Relaxed structures: amorphous SiO2/HfO2 with an oxide layer of 75% Mo and 25% Lu

Each slab has the added oxide between SiO2 below and HfO2 above. Learned potentials melted, quenched and relaxed it. DFT then relaxed only its middle, for up to 12 steps.

A slab (Hf24Lu2Mo6O117Si24), relaxed in r2SCAN:
173
Lattice="10.5 0 0 0 10.5 0 0 0 30" pbc="T T F"
O 3.696 0.195 5.033
O 1.957 2.213 5.071
O 0.95 10.071 5.12
O 6.264 9.827 5.233
O 7.103 7.134 5.406
O 8.821 9.131 5.416
Si 2.177 0.62 5.493
O 6.562 4.452 5.501
O 9.173 5.46 5.497
O 1.336 4.87 5.587
O 0.394 7.495 5.748
O 3.919 3.954 5.845
Si 5.102 0.3 5.889
Si 2.313 3.588 5.937
Si 7.601 5.665 5.943
Si 7.304 8.705 5.861
Si 10.387 9.056 5.904
O 5.554 1.892 6.009
Si 0.138 5.901 6.098
Si 5.445 3.518 6.303
O 2.238 0.575 7.101
O 10.259 9.547 7.446
O 4.855 10.169 7.373
O 2.057 3.175 7.484
O 6.982 8.707 7.474
O 7.612 5.646 7.566
O 0.058 5.784 7.712
O 5.776 3.847 7.893
Si 1.889 1.726 8.169
Si 5.565 8.991 8.239
O 4.657 7.613 8.279
O 0.335 1.472 8.565
O 2.077 7.034 8.588
Si 6.919 4.729 8.697
Si 10.296 10.442 8.775
Si 0.838 6.092 9.072
O 3.053 1.437 9.205
Si 3.483 7.251 9.339
O 7.991 3.746 9.421
O 8.886 0.076 9.58
O 5.842 9.476 9.744
O 1.486 4.812 9.876
O 6.348 5.703 9.878
O 0.886 9.88 9.885
O 10.331 6.799 10.113
O 3.737 5.963 10.296
O 3.313 8.494 10.356
Si 3.454 1.788 10.708
O 3.613 3.384 10.694
Si 2.803 4.754 10.824
O 4.926 1.166 10.968
Si 8.377 3.642 11.007
Si 8.694 0.525 11.145
Si 5.736 10.271 11.142
O 8.642 2.116 11.358
O 9.648 4.574 11.376
Si 1.091 10.425 11.41
O 2.127 1.208 11.511
Si 6.772 5.807 11.461
Si 9.692 6.219 11.511
O 8.128 6.697 11.568
O 7.267 10.436 11.657
O 7.128 4.257 11.871
Si 3.372 8.695 11.944
O 10.066 0.112 11.963
O 4.772 9.479 12.211
O 1.902 9.34 12.348
O 2.476 4.788 12.439
O 5.677 6.413 12.468
O 0.042 6.719 12.747
O 3.337 7.417 12.912
O 3.993 2.562 13.192
Mo 2.603 3.629 13.96
O 6.67 1.39 14.111
Mo 4.986 7.06 14.14
Lu 1.402 7.35 14.142
O 1.379 2.494 14.157
O 5.975 8.329 14.573
Mo 5.161 2.092 14.656
O 1.438 5.147 14.953
O 9.571 3.54 15.208
O 5.432 5.751 15.177
O 3.369 7.434 15.294
O 0.338 8.757 15.291
O 3.644 3.638 15.385
O 4.403 0.857 15.488
Lu 8.106 2.146 15.833
O 6.162 3.194 15.793
Mo 0.217 4.454 16.19
O 9.114 0.333 16.288
O 1.335 0.474 16.739
Mo 0.061 9.864 16.688
O 9.883 5.804 16.808
Si 3.287 7.169 16.939
O 3.524 5.586 17.119
Hf 5.201 4.562 17.178
O 8.111 8.184 17.175
O 7.219 5.576 17.373
O 1.819 7.641 17.425
O 0.894 3.464 17.513
O 4.547 7.959 17.599
O 8.276 2.927 17.712
O 4.518 2.898 17.861
Mo 8.012 6.885 18.23
O 10.446 9.201 18.389
O 5.383 4.875 19.206
O 9.633 6.727 19.276
O 9.971 1.331 19.383
O 2.912 1.434 19.439
O 6.651 7.235 19.433
Hf 1.24 7.951 19.423
Hf 1.179 2.533 19.453
O 2.859 9.191 19.526
Hf 8.399 2.719 19.603
O 2.966 6.73 19.553
Hf 4.555 8.04 19.563
O 6.45 1.922 19.72
Hf 4.533 2.897 19.815
O 2.575 3.885 20.031
O 10.271 3.809 20.207
O 7.906 4.502 20.397
O 8.09 9.74 20.634
O 4.996 9.66 20.654
Hf 2.895 0.159 20.939
Hf 9.837 0.102 20.995
Hf 6.524 0.391 21.034
Hf 6.317 5.584 20.962
Hf 9.677 5.58 20.992
O 0.902 9.354 20.974
Hf 3.071 5.467 21.061
O 1.075 6.483 21.276
O 1.191 1.489 21.397
O 4.689 6.903 21.41
O 4.534 1.5 21.493
O 8.283 1.641 21.521
O 4.75 4.277 21.456
O 8.084 6.683 21.583
O 2.881 0.36 23.121
O 6.386 0.36 23.121
O 9.884 0.36 23.122
O 2.889 5.611 23.121
O 6.391 5.61 23.118
O 9.886 5.609 23.12
O 2.89 2.888 23.321
O 6.392 2.889 23.318
O 9.889 2.888 23.319
O 2.889 8.139 23.316
O 6.387 8.138 23.313
O 9.889 8.138 23.316
Hf 1.138 1.776 23.607
Hf 4.641 1.778 23.606
Hf 8.139 1.776 23.607
Hf 1.139 7.027 23.603
Hf 4.638 7.027 23.601
Hf 8.138 7.026 23.6
Hf 2.89 4.362 24.708
Hf 6.392 4.365 24.706
Hf 9.889 4.362 24.707
Hf 2.887 9.613 24.706
Hf 6.387 9.611 24.705
Hf 9.887 9.612 24.706
O 1.136 0.408 25.08
O 4.635 0.409 25.078
O 8.137 0.409 25.082
O 1.138 3.216 25.135
O 4.642 3.218 25.132
O 8.14 3.219 25.132
O 1.14 5.657 25.076
O 4.641 5.658 25.075
O 8.139 5.661 25.078
O 1.138 8.467 25.128
O 4.638 8.466 25.129
O 8.136 8.468 25.125

A slab (Hf24Lu2Mo6O117Si24), relaxed in r2SCAN:
173
Lattice="10.5 0 0 0 10.5 0 0 0 30" pbc="T T F"
O 8.274 3.358 5.092
O 6.327 1.685 5.173
O 5.627 4.313 5.407
O 10.084 5.055 5.501
O 4.597 10.316 5.533
O 1.891 0.118 5.632
Si 6.782 3.162 5.664
O 0.167 2.249 5.807
Si 9.652 3.538 5.948
O 9.786 10.264 5.933
O 1.067 7.062 5.954
O 9.02 7.674 5.974
O 7.184 9.766 6.036
Si 5.993 0.391 6.101
O 3.303 5.57 6.249
O 3.271 8.268 6.173
Si 0.534 0.724 6.336
Si 10.114 6.482 6.312
Si 3.222 9.884 6.254
Si 8.67 9.215 6.464
Si 4.653 4.762 6.673
Si 2.508 6.942 6.666
O 6.888 3.154 7.292
O 4.352 3.371 7.51
O 9.363 3.619 7.531
O 5.704 0.952 7.625
O 5.41 5.811 7.639
O 3.261 10.345 7.806
O 9.987 6.098 7.904
O 0.81 0.624 7.965
Si 5.638 2.513 8.098
O 8.748 9.251 8.086
O 2.224 7.022 8.258
Si 9.175 4.836 8.57
O 6.569 7.898 8.583
O 7.698 5.417 8.834
O 2.73 5.761 8.838
Si 6.348 6.304 8.839
Si 2.168 0.381 8.855
Si 7.686 8.936 9.277
O 2.689 1.768 9.54
O 5.742 2.315 9.687
O 6.94 10.3 9.717
O 9.789 4.35 9.944
O 1.92 9.83 10.044
O 5.322 6.094 10.107
Si 3.728 5.707 10.178
O 3.617 4.123 10.401
Si 6.539 1.137 10.512
O 8.434 8.313 10.61
Si 2.761 2.808 10.777
O 7.877 1.921 10.969
O 1.274 3.21 11.245
O 3.057 6.563 11.348
Si 0.028 4.219 11.353
Si 1.254 9.793 11.528
O 10.388 0.057 11.71
O 5.612 0.678 11.768
O 0.534 5.69 11.769
O 3.546 2.169 12.043
O 1.157 8.233 11.954
Si 1.687 6.747 12.186
Si 8.235 8.112 12.232
Si 8.12 2.641 12.394
O 9.426 3.614 12.381
O 8.113 6.439 12.441
O 6.725 8.634 12.5
O 2.278 0.044 12.605
O 6.822 3.709 12.572
Mo 4.065 0.531 12.829
O 4.243 9.101 12.825
O 5.352 6.479 12.97
Mo 6.83 5.414 13.235
Si 5.429 8.143 13.324
O 9.157 8.65 13.419
O 8.152 1.555 13.528
Lu 9.744 0.256 13.727
O 2.037 6.437 13.732
O 4.51 1.011 14.436
O 0.635 1.618 14.704
O 0.896 4.242 14.81
O 7.024 5.356 14.9
O 5.547 8.147 14.899
Si 1.158 5.845 14.958
O 10.235 6.546 15.165
O 1.019 9.281 15.702
O 9.015 10.265 15.729
O 8.911 2.981 15.756
Mo 0.132 2.83 15.876
Hf 9.52 8.267 15.966
O 2.061 6.07 16.305
O 2.756 0.928 16.407
O 6.351 0.063 16.553
O 7.748 7.864 16.63
Hf 4.833 1.439 16.739
Hf 5.97 8.577 16.779
O 3.707 8.901 16.759
Mo 2.223 9.829 16.882
Hf 8.234 1.041 17.084
Lu 3.879 5.248 17.182
O 10.395 1.602 17.327
O 3.919 3.169 17.346
O 6.533 2.453 17.412
O 0.797 3.912 17.388
O 5.368 6.701 17.627
O 10.418 7.731 17.629
Hf 0.632 5.979 18.006
O 8.461 10.298 18.546
O 4.508 0.811 18.558
O 1.749 9.877 18.612
O 9.463 4.958 18.675
O 8.509 2.458 18.807
O 2.537 5.489 18.759
O 5.505 4.477 18.946
O 5.64 8.797 18.951
Hf 10.492 2.922 19.113
O 1.896 2.162 19.288
Mo 6.845 3.232 19.256
Hf 3.747 2.75 19.486
Mo 5.773 6.978 19.491
O 0.569 6.492 20.096
O 7.473 6.767 20.053
O 6.003 2.005 20.174
O 10.374 1.234 20.343
O 4.266 6.827 20.447
Hf 9.03 10.239 20.428
Hf 5.165 10.369 20.385
Hf 1.816 0.318 20.463
Hf 9.192 5.618 20.514
O 7.62 4.15 20.684
Hf 2.467 5.95 20.691
O 3.622 1.316 20.867
O 0.02 4.023 20.893
O 3.398 4.163 20.901
O 0.189 9.285 20.939
O 3.527 9.352 20.905
O 7.097 9.686 20.965
O 1.89 0.07 22.573
O 5.391 0.073 22.574
O 8.882 0.074 22.574
O 1.89 5.321 22.578
O 5.392 5.325 22.579
O 8.883 5.325 22.58
O 1.894 2.795 22.768
O 5.395 2.797 22.774
O 8.893 2.798 22.772
O 1.893 8.044 22.77
O 5.393 8.046 22.774
O 8.892 8.047 22.772
Hf 0.144 3.91 23.06
Hf 3.644 3.91 23.06
Hf 7.143 3.915 23.063
Hf 0.143 9.158 23.056
Hf 3.645 9.159 23.057
Hf 7.142 9.164 23.06
Hf 1.893 1.323 24.156
Hf 5.394 1.324 24.16
Hf 8.892 1.325 24.158
Hf 1.893 6.573 24.16
Hf 5.394 6.574 24.164
Hf 8.892 6.575 24.163
O 0.141 0.029 24.526
O 3.642 0.028 24.528
O 7.141 0.03 24.536
O 0.142 5.279 24.531
O 3.643 5.279 24.533
O 7.141 5.281 24.541
O 0.145 2.47 24.585
O 3.643 2.469 24.586
O 7.144 2.472 24.586
O 0.144 7.721 24.586
O 3.642 7.721 24.587
O 7.144 7.723 24.588

A slab (Hf24Lu2Mo6O117Si24), relaxed in r2SCAN:
173
Lattice="10.5 0 0 0 10.5 0 0 0 31" pbc="T T F"
O 10.432 10.447 5.278
O 2.629 0.649 5.379
O 0.204 5.222 5.376
O 7.85 9.579 5.401
O 2.8 4.302 5.495
O 0.784 2.546 5.556
O 5.471 4.987 5.607
O 8.093 5.905 5.567
O 9.876 7.841 5.729
O 6.049 7.687 5.76
O 5.212 10.276 5.775
Si 1.084 0.961 5.859
Si 1.238 4.073 5.957
Si 9.383 9.387 5.971
O 4.524 2.376 6.091
Si 6.55 6.152 6.074
Si 9.622 6.257 6.076
Si 4.026 0.804 6.247
Si 4.257 4.004 6.191
Si 6.425 9.243 6.159
O 1.032 0.646 7.447
O 1.184 4.244 7.569
O 9.28 9.691 7.576
O 4.113 4.438 7.748
O 6.723 6.075 7.668
O 9.85 6.064 7.695
O 3.598 0.367 7.78
O 6.734 9.429 7.761
Si 8.024 10.09 8.524
Si 2.177 0.593 8.569
O 7.815 1.216 8.615
Si 0.467 5.274 8.589
O 5.628 2.714 8.894
Si 6.234 6.558 9.115
Si 4.788 4.059 9.179
O 2.252 2.007 9.338
O 1.695 6.056 9.299
O 4.943 7.532 9.406
Si 6.761 1.861 9.682
O 1.433 10.105 9.661
O 10.019 4.72 9.81
O 5.786 5.159 9.791
O 7.5 7.294 9.815
O 9.02 9.759 9.878
O 6.121 0.55 10.415
O 3.71 3.824 10.368
Si 0.093 9.473 10.376
O 0.502 7.921 10.504
Si 2.904 2.478 10.723
O 7.444 2.84 10.756
Si 1.578 6.732 10.78
Si 4.578 7.74 11.003
O 3.799 1.304 11.344
O 3.087 7.1 11.288
Si 9.805 5.067 11.402
O 4.453 9.294 11.389
Si 7.524 7.311 11.45
Si 5.04 0.282 11.621
O 0.759 5.743 11.804
O 8.578 6.113 11.799
O 5.906 7.14 11.813
O 1.814 2.8 11.899
O 10.428 9.925 11.962
O 9.482 3.659 12.146
O 7.988 8.748 12.058
Si 8.168 2.677 12.214
O 8.507 1.068 12.285
Si 8.888 10.027 12.526
O 5.604 0.575 13.07
O 7.254 3.059 13.453
Mo 2.213 2.526 13.712
O 3.884 2.971 14.01
O 8.976 9.819 14.169
O 1.912 0.833 14.274
O 6.412 8.654 14.314
Lu 5.825 2.049 14.519
O 1.229 3.55 14.599
Lu 0.449 10.012 15.163
O 0.669 7.929 15.296
O 8.473 7.319 15.46
Mo 7.573 8.949 15.47
O 7.325 0.635 15.845
O 4.352 0.929 15.853
O 8.967 4.695 15.879
O 3.905 8.536 15.881
O 10.09 1.232 16.212
Si 9.93 7.641 16.248
O 5.636 3.492 16.403
Mo 3.561 10.112 16.634
O 9.461 9.161 16.716
Mo 8.571 1.222 17.038
O 3.89 5.713 16.952
O 6.579 8.875 16.98
O 1.798 10.197 17.169
O 10.252 6.447 17.342
O 0.439 3.424 17.38
Mo 9.608 4.64 17.417
O 8.28 2.86 17.462
Hf 4.864 7.534 17.509
O 3.227 3.022 17.6
Mo 4.576 4.181 17.575
O 6.31 6.24 17.688
O 4.324 9.803 18.159
O 8.415 0.41 18.651
O 8.465 4.938 18.918
O 3.354 7.447 18.932
Hf 1.612 2.936 19.087
O 0.336 1.152 19.212
O 5.43 4.341 19.23
O 0.401 4.768 19.381
O 8.277 8.038 19.362
O 5.773 8.101 19.372
O 0.697 8.182 19.404
Hf 1.633 10.07 19.442
O 2.802 1.297 19.525
O 2.822 4.567 19.538
Hf 7.112 6.38 19.532
O 5.874 1.004 19.581
Hf 6.977 9.824 19.627
Hf 1.757 6.352 19.693
Hf 4.37 0.979 20.807
Hf 4.336 8.011 20.827
Hf 9.67 8.114 20.81
O 3.174 9.651 20.752
Hf 9.644 1.183 20.86
O 8.583 2.817 20.853
Hf 9.567 4.543 20.888
Hf 4.309 4.69 20.943
O 8.435 9.97 21.063
O 0.716 2.83 21.189
O 5.818 6.243 21.19
O 8.502 6.276 21.178
O 3.112 6.42 21.229
O 4.038 2.826 21.321
O 0.501 6.434 21.298
O 5.715 9.718 21.335
O 0.52 9.923 21.257
O 9.993 4.555 22.945
O 4.671 8.036 22.856
O 9.937 1.08 22.976
O 4.686 4.792 22.978
O 1.957 8.08 23.041
O 9.913 8.092 22.979
O 4.769 1.114 23.098
O 2.034 4.618 23.1
O 1.974 0.962 23.186
Hf 1.134 2.826 23.328
Hf 0.927 6.28 23.346
Hf 5.96 9.775 23.334
O 7.229 4.319 23.39
Hf 0.845 9.776 23.41
Hf 6.17 6.145 23.517
O 7.205 8.171 23.561
O 7.279 0.686 23.986
Hf 6.081 2.624 24.476
Hf 3.444 8.053 24.455
Hf 8.808 4.504 24.574
Hf 3.563 4.754 24.609
Hf 8.866 7.846 24.612
Hf 3.496 0.867 24.708
Hf 9.041 1.167 24.707
O 2.72 2.831 24.778
O 10.304 2.83 24.853
O 10.114 6.256 24.916
O 2.3 6.371 24.944
O 4.792 6.583 24.891
O 4.739 9.59 24.904
O 7.674 6.196 25.035
O 2.189 9.713 25.017
O 9.712 9.741 25.06
O 7.891 2.776 25.416
O 5.252 4.109 25.395
O 5.021 1.557 25.715

A slab (Hf24Lu2Mo6O117Si24), relaxed in r2SCAN:
173
Lattice="10.5 0 0 0 10.5 0 0 0 31" pbc="T T F"
O 8.019 7.15 5.407
O 6.321 9.27 5.513
O 5.318 6.712 5.659
O 4.869 4.063 5.8
O 8.17 0.663 5.863
O 5.598 1.404 6.035
Si 6.573 7.713 5.986
O 0.346 6.641 6.055
O 3.066 2.214 6.213
Si 6.651 0.181 6.3
O 2.818 5.676 6.306
Si 4.449 5.534 6.4
Si 9.285 6.987 6.446
O 0.367 1.914 6.451
Si 4.62 2.615 6.533
O 8.524 3.012 6.632
Si 9.27 1.555 6.728
O 1.88 10.378 6.778
Si 1.857 1.486 7.01
Si 1.638 6.504 7.057
O 9.398 8.479 7.098
O 8.886 5.684 7.328
O 2.342 7.92 7.376
O 6.735 7.722 7.605
Si 8.494 4.187 7.745
O 6.513 10.289 7.898
O 4.791 5.529 7.995
Si 1.972 9.331 8.011
O 9.37 0.597 8.051
O 4.869 2.918 8.134
O 7.057 4.287 8.445
Si 9.541 9.507 8.354
O 1.124 5.967 8.523
O 2.27 1.735 8.598
Si 6.81 8.898 8.715
O 9.59 3.572 8.773
Si 5.484 4.293 8.79
O 0.569 9.319 8.848
O 3.149 9.835 9.003
O 8.317 9.132 9.399
Si 2.849 0.74 9.792
O 5.753 8.658 9.895
Si 0.609 6.137 10.047
O 9.977 7.244 10.136
O 5.475 4.65 10.346
Si 9.728 3.49 10.374
O 4.176 1.206 10.593
O 0.154 2.282 10.846
O 10.495 4.827 10.796
O 1.974 6.477 10.838
O 1.754 0.394 10.941
O 8.244 3.221 10.957
Si 5.215 8.426 11.421
O 3.674 8.134 11.736
Lu 9.657 8.578 11.651
Si 0.589 1.09 11.807
Si 5.717 5.391 11.773
O 6.033 7.015 11.798
Si 4.877 0.962 12.063
O 6.167 1.953 12.147
Si 2.246 7.44 12.105
O 5.44 9.902 12.141
O 9.78 0.218 12.254
Si 7.39 3.006 12.309
O 1.066 8.47 12.346
O 4.282 5.186 12.406
O 6.808 4.513 12.623
O 8.86 7.226 13.046
O 3.796 1.378 13.223
O 1.121 1.548 13.271
O 8.441 2.397 13.416
O 2.403 3.688 13.367
O 2.318 6.453 13.427
Si 3.16 5.085 13.508
Si 2.508 2.153 13.93
Mo 9.204 0.92 14.326
O 7.937 10.305 14.323
Mo 9.042 6.818 14.759
O 3.939 5.036 14.932
O 0.108 10.231 14.943
O 9.278 5.161 14.959
O 10.381 7.703 15.437
O 2.427 2.092 15.514
O 7.383 7.356 15.528
O 9.196 1.693 15.924
O 3.977 7.331 16.295
O 2.591 9.39 16.472
Mo 0.858 9.556 16.525
Mo 3.846 5.622 16.66
O 5.605 9.34 16.783
O 7.092 2.322 17.053
O 2.366 4.749 17.058
Mo 7.07 8.349 17.058
O 5.373 4.813 17.151
O 8.273 9.532 17.194
O 0.709 0.553 17.373
Lu 1.93 2.6 17.528
O 10.271 3.209 17.747
O 0.416 8.328 17.797
Mo 8.75 2.349 17.894
Hf 4.057 8.597 18.037
O 4.038 2.125 18.089
O 8.212 7.062 18.142
Hf 5.748 3.113 18.284
O 5.878 7.511 18.41
O 3.394 6.682 18.529
O 8.863 0.982 18.989
O 7.945 3.542 19.094
Hf 9.913 7.477 19.3
O 2.685 9.658 19.283
O 5.149 9.859 19.432
O 5.47 4.747 19.617
Hf 6.994 6.155 19.634
O 1.9 1.681 19.666
O 2.014 4.34 19.747
Hf 3.824 1.026 19.886
O 5.71 2.127 20.074
O 9.01 5.819 20.117
O 9.167 9.014 20.067
Hf 2.791 6.103 20.308
O 1.173 7.36 20.467
Hf 9.108 0.25 20.957
O 9.968 2.288 21.016
O 6.672 7.429 21.002
O 3.765 7.802 21.091
Hf 2.102 9.1 21.137
Hf 1.607 3.038 21.157
Hf 9.059 4.074 21.191
Hf 5.562 9.01 21.223
Hf 5.24 3.667 21.337
O 3.571 2.454 21.404
O 7.147 4.64 21.648
O 3.815 5.067 21.736
O 0.428 10.252 21.687
O 3.76 10.303 21.687
O 7.228 10.355 21.67
O 0.334 4.713 21.756
O 2.002 3.726 23.359
O 5.498 3.727 23.362
O 9.007 3.73 23.361
O 1.998 8.977 23.354
O 5.507 8.978 23.355
O 9.002 8.979 23.354
O 2.006 1.005 23.542
O 5.501 1.006 23.547
O 9.004 1.005 23.548
O 5.503 6.253 23.549
O 2.003 6.251 23.552
O 9.001 6.254 23.55
Hf 0.252 5.135 23.844
Hf 3.752 5.135 23.844
Hf 7.251 5.138 23.841
Hf 0.254 10.386 23.834
Hf 3.752 10.388 23.833
Hf 7.252 10.388 23.836
Hf 2.005 2.47 24.94
Hf 5.502 2.47 24.942
Hf 9.005 2.471 24.941
Hf 2.002 7.721 24.939
Hf 5.503 7.722 24.938
Hf 9.002 7.725 24.939
O 0.257 3.763 25.319
O 3.748 3.761 25.318
O 7.253 3.764 25.312
O 0.251 9.015 25.309
O 3.75 9.012 25.301
O 7.254 9.017 25.31
O 0.256 1.321 25.361
O 3.752 1.318 25.367
O 7.252 1.324 25.363
O 0.25 6.574 25.367
O 3.755 6.571 25.37
O 7.251 6.574 25.367

A slab (Hf24Lu2Mo6O117Si24), relaxed in r2SCAN:
173
Lattice="10.5 0 0 0 10.5 0 0 0 31" pbc="T T F"
O 5.676 0.878 5.426
O 5.989 3.707 5.558
O 4.788 8.552 5.642
O 7.83 5.786 5.833
O 5.156 6.067 6.188
Si 5.198 10.013 6.245
Si 5.959 2.256 6.308
Si 6.423 5.077 6.334
O -0.001 6.681 6.281
O 2.629 6.923 6.32
Si 4.192 7.309 6.548
O 2.158 2.069 6.702
O 1.403 4.589 6.697
Si 8.938 6.659 6.688
O 8.448 8.192 6.681
O 8.978 0.225 6.916
O 7.445 2.252 6.931
O 3.774 10.405 6.914
Si 1.363 6.176 7.02
O 10.113 2.678 7.224
O 6.44 9.789 7.266
O 4.737 2.256 7.408
Si 1.163 3.161 7.384
Si 3.377 1.341 7.498
Si 8.837 1.728 7.528
Si 8.029 9.513 7.474
O 6.666 4.734 7.928
O 4.245 7.67 8.145
O 8.926 6.031 8.199
O 1.363 6.406 8.648
O 6.693 7.176 8.769
O 1.645 3.34 8.939
Si 7.486 5.762 8.882
O 2.813 1.052 8.995
O 8.643 1.626 9.136
O 8.263 9.516 9.084
Si 5.213 7.354 9.386
Si 2.545 2.405 9.935
O 4.891 5.828 9.942
Si 8.465 0.3 10.047
Si 1.254 6.17 10.221
O 3.881 3.304 10.254
O 7.684 5.355 10.402
O 5.018 8.346 10.649
Si 4.001 4.819 10.842
O 0.03 5.232 10.783
O 2.538 5.474 10.877
O 1.084 7.651 10.882
O 9.74 0.138 11.028
O 7.154 0.423 10.99
O 1.808 2.075 11.326
O 9.057 7.507 11.554
Si 8.01 6.265 11.703
O 6.667 6.989 12.145
Si 0.075 7.696 12.146
Si 5.463 8.049 12.196
O 4.514 4.746 12.382
Si 10.273 5.039 12.403
Si 6.943 0.182 12.563
Si 9.925 10.474 12.632
O 8.674 5.178 12.706
O 5.933 9.455 12.838
Si 1.304 2.361 12.861
O 0.329 3.662 12.913
O 0.164 9.077 12.941
O 0.414 6.393 13.083
O 4.383 7.28 13.136
O 6.309 1.533 13.204
O 0.313 1.133 13.264
O 8.408 10.45 13.291
Si 4.547 5.722 13.68
O 2.443 2.604 13.923
O 6.081 5.53 14.323
O 3.569 5.349 14.894
O 7.617 7.992 14.938
Mo 6.475 2.022 14.999
O 7.86 2.965 15.252
O 5.011 2.828 15.539
Mo 6.707 6.669 15.642
Lu 2.986 3.386 15.736
O 10.259 8.734 15.792
O 6.667 0.504 15.861
O 5.166 7.462 16.224
O 2.422 7.58 16.307
Lu 8.325 9.617 16.252
O 2.444 1.263 16.531
O 7.696 5.908 16.762
O 9.255 0.966 16.949
Mo 0.786 7.862 16.926
Mo 3.881 6.271 17.165
O 2.463 5.035 17.288
O 5.088 5.075 17.294
O 0.115 6.292 17.413
O 0.326 3.329 17.539
Mo 9.342 2.399 17.946
O 7.914 8.798 18.033
Mo 3.137 1.013 18.122
O 7.885 3.361 18.067
O 4.075 2.545 18.322
O 0.895 8.828 18.381
O 4.033 10.016 18.39
O 3.962 7.165 18.666
Hf 0.966 4.919 18.809
O 1.945 1.112 19.401
O 9.366 1.975 19.669
O 9.674 4.627 19.912
O 1.306 6.564 19.858
O 2.603 4.381 19.959
Hf 7.876 8.915 19.977
O 6.121 10.085 19.977
O 6.189 2.289 20.117
O 6.029 4.761 20.065
O 9.65 9.976 20.121
Hf 4.44 3.415 20.209
Hf 4.503 8.774 20.241
Hf 7.783 3.546 20.321
Hf 0.625 8.532 20.527
O 2.543 9.31 20.512
O 9.221 7.476 20.576
O 6.367 7.62 20.561
O 4.062 1.84 21.378
O 4.064 7.092 21.411
Hf 2.392 0.64 21.571
Hf 6.138 0.813 21.564
Hf 9.637 0.875 21.615
Hf 2.42 5.845 21.564
Hf 9.797 5.861 21.608
Hf 5.85 6.026 21.597
O 0.852 1.844 21.685
O 7.977 2.142 21.803
O 7.836 4.973 21.92
O 4.29 4.609 22.012
O 4.52 9.889 22.011
O 7.783 9.999 21.997
O 0.842 4.637 22.107
O 0.878 7.208 22.095
O 0.696 9.877 22.118
O 2.567 0.57 23.704
O 6.067 0.573 23.704
O 9.56 0.575 23.705
O 2.568 5.819 23.703
O 6.066 5.823 23.703
O 9.559 5.823 23.704
O 2.572 3.294 23.895
O 6.072 3.296 23.901
O 9.571 3.298 23.901
O 2.573 8.544 23.896
O 6.073 8.547 23.901
O 9.57 8.548 23.901
Hf 0.822 4.41 24.187
Hf 4.322 4.411 24.188
Hf 7.82 4.413 24.19
Hf 0.822 9.66 24.188
Hf 4.323 9.661 24.189
Hf 7.821 9.664 24.192
Hf 2.572 1.825 25.287
Hf 6.072 1.826 25.29
Hf 9.571 1.827 25.29
Hf 2.572 7.074 25.286
Hf 6.072 7.074 25.289
Hf 9.571 7.077 25.289
O 0.818 0.531 25.657
O 4.322 0.531 25.66
O 7.817 0.534 25.665
O 0.824 2.972 25.714
O 4.32 2.973 25.715
O 7.823 2.976 25.716
O 0.818 5.781 25.655
O 4.321 5.78 25.659
O 7.817 5.783 25.662
O 0.824 8.222 25.713
O 4.321 8.222 25.715
O 7.823 8.225 25.716
